Relaxed structures from a DFT study of gaseous BO(OH); name: hydroxooxoboron

They can include metastable forms and fragments. An ion may have rearranged or come apart. Learned potentials proposed many of the starting structures.

The neutral form of BO(OH) (1 B, 1 H and 2 O atoms, singlet), relaxed in ωB97X-D3(BJ):
4
pbc="F F F"
B 0.336 -0.311 0.229
O 1.065 -1.267 0.388
O -0.451 0.751 0.101
H -0.95 0.827 -0.717

The cation of BO(OH) (1 B, 1 H and 2 O atoms, charge +1, doublet), relaxed in ωB97X-D3(BJ):
4
pbc="F F F"
B 0.364 -0.282 0.177
O 1.213 -1.233 0.496
O -0.39 0.684 -0.066
H -1.187 0.831 -0.607
